Relaxed surfaces of BaCu2O4 (P4/mbm)

Miller indices refer to the conventional cell with roughly a = 6.5 Å, c = 5.3 Å. A slab's termination, or an adsorbate's site, needn't be the most stable one. Unless it was free, the lattice is the bulk crystal's, which may come from another functional.

A (101) slab (6 Ba, 12 Cu and 24 O atoms), relaxed in r2SCAN+U with the first 18 atoms held:
42
Lattice="6.4718 0 0 0 8.374 0 0 0 30.1745" pbc="T T F"
O 0.879 2.383 12.464
O 2.357 6.591 12.489
O 5.593 1.025 13.579
O 4.114 5.233 13.604
Cu 0 2.558 14.06
Ba 0 6.745 14.06
Cu 3.236 6.745 14.06
O 0.879 4.09 14.542
O 2.357 8.257 14.517
O 4.114 6.899 15.632
O 5.593 2.732 15.657
Cu 3.236 0.057 16.114
Cu 0 4.244 16.114
Ba 3.236 4.244 16.114
O 2.357 1.589 16.596
O 0.879 5.756 16.571
O 4.114 0.231 17.711
O 5.593 4.398 17.686
O 1.45 3.847 9.22
Cu 1.289 2.19 9.837
O 3.091 2.198 9.858
Cu 3.156 4.016 9.911
O 3.047 5.796 10.12
Ba 0.37 6.137 10.183
O 0.92 0.555 10.428
O 4.656 4.222 10.96
O 5.525 7.663 11.74
Cu 3.626 5.477 11.819
Cu 6.468 0.825 11.991
Ba 3.288 0.921 12.167
Ba 0.052 1.694 18.008
Cu 3.232 1.789 18.184
O 2.289 3.326 18.435
Cu 0.391 5.512 18.355
O 1.42 6.767 19.214
O 4.155 2.059 19.746
Ba 3.606 4.852 19.992
O 6.283 5.192 20.054
Cu 4.525 0.424 20.337
O 6.327 0.416 20.317
Cu 6.392 6.972 20.263
O 4.686 7.142 20.955

A (101) slab (10 Ba, 20 Cu and 40 O atoms), relaxed in r2SCAN+U with the first 18 atoms held:
70
Lattice="6.4718 0 0 0 8.374 0 0 0 38.3885" pbc="T T F"
O 2.357 1.589 16.596
O 0.879 5.756 16.571
O 4.114 0.231 17.711
O 5.593 4.398 17.686
Ba 0 1.743 18.167
Cu 3.236 1.743 18.167
Cu 0 5.93 18.167
O 2.357 3.255 18.624
O 0.879 7.462 18.649
O 4.114 1.897 19.739
O 5.593 6.104 19.764
Cu 3.236 3.429 20.221
Cu 0 7.616 20.221
Ba 3.236 7.616 20.221
O 0.879 0.754 20.678
O 2.357 4.961 20.703
O 4.114 3.603 21.818
O 5.593 7.77 21.793
O 1.255 3.804 9.208
Cu 1.145 2.134 9.797
O 2.945 2.211 9.844
Cu 2.944 4.032 9.904
O 2.785 5.813 10.104
Ba 0.133 6.09 10.211
O 0.772 0.489 10.362
O 4.447 4.289 10.928
Cu 3.432 5.557 11.781
O 5.384 7.648 11.789
Cu 6.382 0.779 11.95
Ba 3.203 0.927 12.147
O 0.852 2.3 12.385
O 2.197 6.718 12.501
O 5.55 1.08 13.537
O 4.033 5.302 13.508
Cu 6.461 2.579 13.992
Cu 3.101 6.745 14.074
Ba 6.345 6.881 14.246
O 0.868 4.113 14.512
O 2.247 8.254 14.597
O 5.585 2.75 15.608
O 4 6.848 15.648
Cu 3.181 0.032 16.149
Ba 3.221 4.222 16.07
Cu 6.468 4.246 16.094
Cu 6.417 0.953 22.24
Cu 3.232 5.113 22.295
Ba 6.456 5.137 22.319
O 0.764 2.511 22.74
O 2.349 6.609 22.78
O 5.483 1.105 23.791
O 4.104 5.246 23.877
Ba 3.109 2.478 24.142
Cu 6.337 2.614 24.315
Cu 3.225 6.78 24.396
O 0.797 4.058 24.881
O 2.314 8.279 24.851
O 5.433 2.641 25.887
O 4.088 7.059 26.004
Ba 6.439 0.058 26.241
Cu 3.146 0.206 26.438
O 2.148 1.711 26.599
Cu 0.196 3.802 26.608
O 1.211 5.07 27.461
O 4.007 0.496 28.026
Ba 3.369 3.269 28.178
O 6.021 3.546 28.284
Cu 6.18 5.328 28.484
O 6.181 7.148 28.545
Cu 4.381 7.225 28.591
O 4.491 5.555 29.181
